Relaxed crystal structures

LaBiMn4O12 (P-31m), relaxed in r2SCAN+U:
{"group": "P-31m", "cell": {"a": 4.957, "c": 9.655}, "sites": [["La", "1a", 0, 0, 0], ["Bi", "1b", 0, 0, 0.5], ["Mn", "4h", "1/3", "2/3", 0.264], ["O", "6k", 0.3509, 0, 0.3736], ["O", "6k", 0.3869, 0, 0.843]]}

Mn3Cr(PO4)4 (P-1), relaxed in r2SCAN+U:
{"group": "P-1", "cell": {"a": 4.722, "b": 8.557, "c": 6.58, "alpha": 88.25, "beta": 86.11, "gamma": 89.3}, "sites": [["Mn", "1a", 0, 0, 0], ["Mn", "1h", 0.5, 0.5, 0.5], ["Mn", "1e", 0.5, 0.5, 0], ["Cr", "1b", 0, 0, 0.5], ["P", "2i", 0.4656, 0.1767, 0.7228], ["P", "2i", 0.9665, 0.3206, 0.2287], ["O", "2i", 0.3187, 0.117, 0.9247], ["O", "2i", 0.4382, 0.3594, 0.7323], ["O", "2i", 0.3235, 0.1284, 0.536], ["O", "2i", 0.7777, 0.1214, 0.7167], ["O", "2i", 0.8229, 0.3814, 0.4251], ["O", "2i", 0.9386, 0.1367, 0.245], ["O", "2i", 0.819, 0.3712, 0.0379], ["O", "2i", 0.2773, 0.3736, 0.2136]]}
